Relaxed structures: Fm-3m SrSe(100) on I4/mcm RbN3(112)

8 cells of SrSe(100) on 3 of RbN3(112), with [011] along [1-10]; the film is strained by +0.1% and −2.4% in the plane and +0.6% along its normal. The learned potential PET-MAD placed the film on the substrate, for up to three pairs of terminations. DFT then relaxed up to 6 Å on each side of the interface, with the rest of the substrate held and the rest of the film rigid, and the same atoms of each slab alone.

The interface (126 N, 42 Rb, 48 Se and 48 Sr atoms), relaxed in r2SCAN+rVV10:
264
Lattice="0 8.8459 0 -17.2584 0 0 0 0 50.4" pbc="T T F"
N -17.138 6.641 6.799
N -11.385 6.641 6.799
N -5.632 6.641 6.799
Rb -15.313 4.462 7.227
Rb -9.56 4.462 7.227
Rb -3.807 4.462 7.227
Rb -15.312 8.815 7.23
Rb -9.56 8.815 7.23
Rb -3.807 8.815 7.23
N -12.416 1.039 7.327
N -6.663 1.039 7.327
N -0.911 1.039 7.327
N -12.414 2.215 7.319
N -6.661 2.215 7.319
N -0.908 2.215 7.319
N -12.412 3.392 7.305
N -6.659 3.392 7.305
N -0.906 3.392 7.305
N -12.4 6.641 7.376
N -6.647 6.641 7.376
N -0.894 6.641 7.376
N -13.425 6.64 7.962
N -7.672 6.64 7.962
N -1.919 6.64 7.962
N -14.99 2.215 9.237
N -9.237 2.215 9.237
N -3.484 2.215 9.237
N -15.852 2.217 10.039
N -10.099 2.217 10.039
N -4.346 2.217 10.039
Rb -12.961 4.433 10.102
Rb -7.208 4.433 10.102
Rb -1.455 4.433 10.102
N -15.835 5.455 10.082
N -10.082 5.455 10.082
N -4.329 5.455 10.082
N -15.837 6.631 10.073
N -10.084 6.631 10.073
N -4.331 6.631 10.073
N -15.84 7.806 10.072
N -10.087 7.806 10.072
N -4.335 7.806 10.072
Rb -12.965 8.84 10.107
Rb -7.212 8.84 10.107
Rb -1.459 8.84 10.107
N -16.71 2.216 10.841
N -10.957 2.216 10.841
N -5.204 2.216 10.841
N -12.552 6.634 12.199
N -6.8 6.634 12.199
N -1.047 6.634 12.199
Rb -16.338 0 12.955
Rb -10.585 0 12.955
Rb -4.832 0 12.955
N -13.462 1.029 12.955
N -7.709 1.029 12.955
N -1.956 1.029 12.955
N -13.462 2.212 12.955
N -7.709 2.212 12.955
N -1.956 2.212 12.955
N -13.462 3.394 12.955
N -7.709 3.394 12.955
N -1.956 3.394 12.955
Rb -16.338 4.423 12.955
Rb -10.585 4.423 12.955
Rb -4.832 4.423 12.955
N -13.462 6.634 12.955
N -7.709 6.634 12.955
N -1.956 6.634 12.955
N -14.371 6.634 13.711
N -8.618 6.634 13.711
N -2.866 6.634 13.711
N -15.953 2.212 15.027
N -10.2 2.212 15.027
N -4.447 2.212 15.027
Rb -13.986 0 15.783
Rb -8.233 0 15.783
Rb -2.48 0 15.783
N -16.862 2.212 15.783
N -11.109 2.212 15.783
N -5.357 2.212 15.783
Rb -13.986 4.423 15.783
Rb -8.233 4.423 15.783
Rb -2.48 4.423 15.783
N -16.862 5.452 15.783
N -11.109 5.452 15.783
N -5.357 5.452 15.783
N -16.862 6.634 15.783
N -11.109 6.634 15.783
N -5.357 6.634 15.783
N -16.862 7.817 15.783
N -11.109 7.817 15.783
N -5.357 7.817 15.783
N -12.019 2.212 16.54
N -6.266 2.212 16.54
N -0.513 2.212 16.54
N -13.6 6.634 17.855
N -7.848 6.634 17.855
N -2.095 6.634 17.855
Rb -11.634 0 18.612
Rb -5.881 0 18.612
Rb -0.128 0 18.612
N -14.51 1.029 18.612
N -8.757 1.029 18.612
N -3.004 1.029 18.612
N -14.51 2.212 18.612
N -8.757 2.212 18.612
N -3.004 2.212 18.612
N -14.51 3.394 18.612
N -8.757 3.394 18.612
N -3.004 3.394 18.612
Rb -11.634 4.423 18.612
Rb -5.881 4.423 18.612
Rb -0.128 4.423 18.612
N -14.51 6.634 18.612
N -8.757 6.634 18.612
N -3.004 6.634 18.612
N -15.419 6.634 19.368
N -9.667 6.634 19.368
N -3.914 6.634 19.368
N -17.001 2.194 20.623
N -11.258 2.211 20.666
N -5.489 2.204 20.664
Rb -9.21 4.439 21.328
Rb -9.229 0.069 21.418
N -0.642 2.163 21.384
Rb -3.461 4.474 21.398
Rb -3.516 0.019 21.472
N -12.122 2.206 21.466
N -6.361 2.181 21.455
N -12.254 5.47 21.535
N -6.353 5.469 21.464
N -0.591 5.452 21.535
N -6.356 6.645 21.478
N -0.6 6.63 21.545
N -6.359 7.824 21.494
Rb -15.036 0.114 21.561
Rb -15.068 4.277 21.555
N -12.206 6.646 21.555
N -12.162 7.825 21.579
N -0.608 7.807 21.553
N -1.538 2.136 22.142
N -7.235 2.159 22.243
N -12.983 2.198 22.268
N -8.917 6.651 23.284
N -3.166 6.757 23.712
N -16.052 2.143 23.918
N -3.921 3.309 23.902
N -9.779 3.37 23.87
Rb -6.955 4.337 24.343
N -9.56 6.534 24.263
Rb -1.161 4.237 24.401
N -4.109 6.624 24.401
Rb -1.066 0.028 24.46
N -9.681 2.377 24.479
Rb -12.408 4.334 24.509
Rb -7.034 8.702 24.465
N -15.096 2.055 24.599
N -4.535 2.583 24.579
Rb -12.157 8.704 24.571
N -16.637 6.531 24.735
N -15.481 6.536 24.914
N -9.584 1.373 25.099
N -14.314 6.541 25.101
N -5.057 6.492 25.085
N -10.202 6.418 25.241
N -5.189 1.871 25.254
N -14.132 1.967 25.265
Se -7.41 4.136 27.75
Se -3.014 4.138 27.73
Se -2.997 8.576 27.729
Sr -9.565 1.872 27.811
Sr -5.225 1.909 27.845
Se -16.077 4.144 27.79
Se -11.752 4.109 27.831
Sr -9.617 6.337 27.834
Sr -5.197 6.35 27.768
Se -7.392 8.517 27.835
Se -16.086 8.6 27.825
Sr -13.919 1.935 27.893
Sr -13.917 6.368 27.857
Se -11.774 8.565 27.9
Sr -0.889 6.368 27.956
Sr -0.915 1.951 28.088
Sr -7.408 4.141 30.922
Se -5.235 6.348 30.939
Sr -7.406 8.551 30.947
Se -13.888 1.934 31.004
Se -9.552 1.925 30.961
Se -5.236 1.929 30.966
Se -0.937 1.934 31.047
Sr -11.714 4.132 30.955
Sr -16.017 4.15 30.977
Sr -3.104 4.151 30.954
Se -13.882 6.35 30.976
Se -9.565 6.344 30.975
Se -0.932 6.354 30.995
Sr -16.017 8.562 30.982
Sr -11.716 8.565 30.977
Sr -3.102 8.555 30.953
Sr -13.876 1.929 34.102
Sr -9.561 1.929 34.102
Sr -5.246 1.929 34.102
Sr -0.932 1.929 34.102
Se -16.033 4.14 34.102
Se -11.718 4.14 34.102
Se -7.404 4.14 34.102
Se -3.089 4.14 34.102
Sr -13.876 6.351 34.102
Sr -9.561 6.351 34.102
Sr -5.246 6.351 34.102
Sr -0.932 6.351 34.102
Se -16.033 8.563 34.102
Se -11.718 8.563 34.102
Se -7.404 8.563 34.102
Se -3.089 8.563 34.102
Se -13.876 1.929 37.246
Se -9.561 1.929 37.246
Se -5.246 1.929 37.246
Se -0.932 1.929 37.246
Sr -16.033 4.14 37.246
Sr -11.718 4.14 37.246
Sr -7.404 4.14 37.246
Sr -3.089 4.14 37.246
Se -13.876 6.351 37.246
Se -9.561 6.351 37.246
Se -5.246 6.351 37.246
Se -0.932 6.351 37.246
Sr -16.033 8.563 37.246
Sr -11.718 8.563 37.246
Sr -7.404 8.563 37.246
Sr -3.089 8.563 37.246
Sr -13.872 1.933 40.391
Sr -9.557 1.933 40.391
Sr -5.242 1.933 40.391
Sr -0.928 1.933 40.391
Se -16.032 4.144 40.365
Se -11.717 4.144 40.365
Se -7.402 4.144 40.365
Se -3.088 4.144 40.365
Sr -13.872 6.356 40.391
Sr -9.557 6.356 40.391
Sr -5.242 6.356 40.391
Sr -0.928 6.356 40.391
Se -16.032 8.567 40.365
Se -11.717 8.567 40.365
Se -7.402 8.567 40.365
Se -3.088 8.567 40.365
Sr -16.03 4.144 43.439
Sr -11.716 4.144 43.439
Sr -7.401 4.144 43.439
Sr -3.086 4.144 43.439
Sr -16.03 8.567 43.439
Sr -11.716 8.567 43.439
Sr -7.401 8.567 43.439
Sr -3.086 8.567 43.439
Se -13.873 1.933 43.522
Se -9.559 1.933 43.522
Se -5.244 1.933 43.522
Se -0.93 1.933 43.522
Se -13.873 6.356 43.522
Se -9.559 6.356 43.522
Se -5.244 6.356 43.522
Se -0.93 6.356 43.522

The strained slab of Fm-3m SrSe(100) alone (48 Se and 48 Sr atoms), relaxed in r2SCAN+rVV10:
96
Lattice="0 8.8459 0 -17.2584 0 0 0 0 28.8" pbc="T T F"
Sr -13.862 1.94 6.634
Sr -9.548 1.94 6.635
Sr -5.234 1.94 6.636
Sr -0.92 1.942 6.64
Se -16.021 4.153 6.553
Se -11.707 4.152 6.554
Se -7.392 4.152 6.554
Se -3.077 4.154 6.554
Sr -13.863 6.364 6.635
Sr -9.55 6.363 6.635
Sr -5.233 6.363 6.635
Sr -0.918 6.364 6.634
Se -16.02 8.575 6.554
Se -11.706 8.576 6.554
Se -7.393 8.576 6.554
Se -3.076 8.575 6.554
Se -13.867 1.941 9.708
Se -9.553 1.94 9.708
Se -5.237 1.941 9.709
Se -0.922 1.94 9.708
Sr -7.394 4.15 9.681
Sr -16.022 4.151 9.68
Sr -11.708 4.151 9.682
Sr -3.08 4.151 9.682
Se -13.866 6.363 9.708
Se -9.552 6.364 9.709
Se -5.238 6.363 9.708
Se -0.921 6.363 9.708
Sr -16.021 8.573 9.681
Sr -11.709 8.574 9.682
Sr -7.395 8.573 9.681
Sr -3.077 8.572 9.681
Sr -13.866 1.937 12.827
Sr -9.552 1.937 12.827
Sr -5.237 1.937 12.827
Sr -0.922 1.937 12.827
Se -16.023 4.149 12.827
Se -11.709 4.149 12.827
Se -7.394 4.149 12.827
Se -3.08 4.149 12.827
Sr -13.866 6.36 12.827
Sr -9.552 6.36 12.827
Sr -5.237 6.36 12.827
Sr -0.922 6.36 12.827
Se -16.023 8.572 12.827
Se -11.709 8.572 12.827
Se -7.394 8.572 12.827
Se -3.08 8.572 12.827
Se -13.866 1.937 15.971
Se -9.552 1.937 15.971
Se -5.237 1.937 15.971
Se -0.922 1.937 15.971
Sr -16.023 4.149 15.971
Sr -11.709 4.149 15.971
Sr -7.394 4.149 15.971
Sr -3.08 4.149 15.971
Se -13.866 6.36 15.971
Se -9.552 6.36 15.971
Se -5.237 6.36 15.971
Se -0.922 6.36 15.971
Sr -16.023 8.572 15.971
Sr -11.709 8.572 15.971
Sr -7.394 8.572 15.971
Sr -3.08 8.572 15.971
Sr -13.862 1.942 19.116
Sr -9.548 1.942 19.116
Sr -5.233 1.942 19.116
Sr -0.918 1.942 19.116
Se -16.022 4.153 19.09
Se -11.707 4.153 19.09
Se -7.393 4.153 19.09
Se -3.078 4.153 19.09
Sr -13.862 6.365 19.116
Sr -9.548 6.365 19.116
Sr -5.233 6.365 19.116
Sr -0.918 6.365 19.116
Se -16.022 8.576 19.09
Se -11.707 8.576 19.09
Se -7.393 8.576 19.09
Se -3.078 8.576 19.09
Se -13.864 1.942 22.247
Se -9.549 1.942 22.247
Se -5.235 1.942 22.247
Se -0.92 1.942 22.247
Sr -16.021 4.152 22.164
Sr -11.706 4.152 22.164
Sr -7.392 4.152 22.164
Sr -3.077 4.152 22.164
Se -13.864 6.365 22.247
Se -9.549 6.365 22.247
Se -5.235 6.365 22.247
Se -0.92 6.365 22.247
Sr -16.021 8.575 22.164
Sr -11.706 8.575 22.164
Sr -7.392 8.575 22.164
Sr -3.077 8.575 22.164
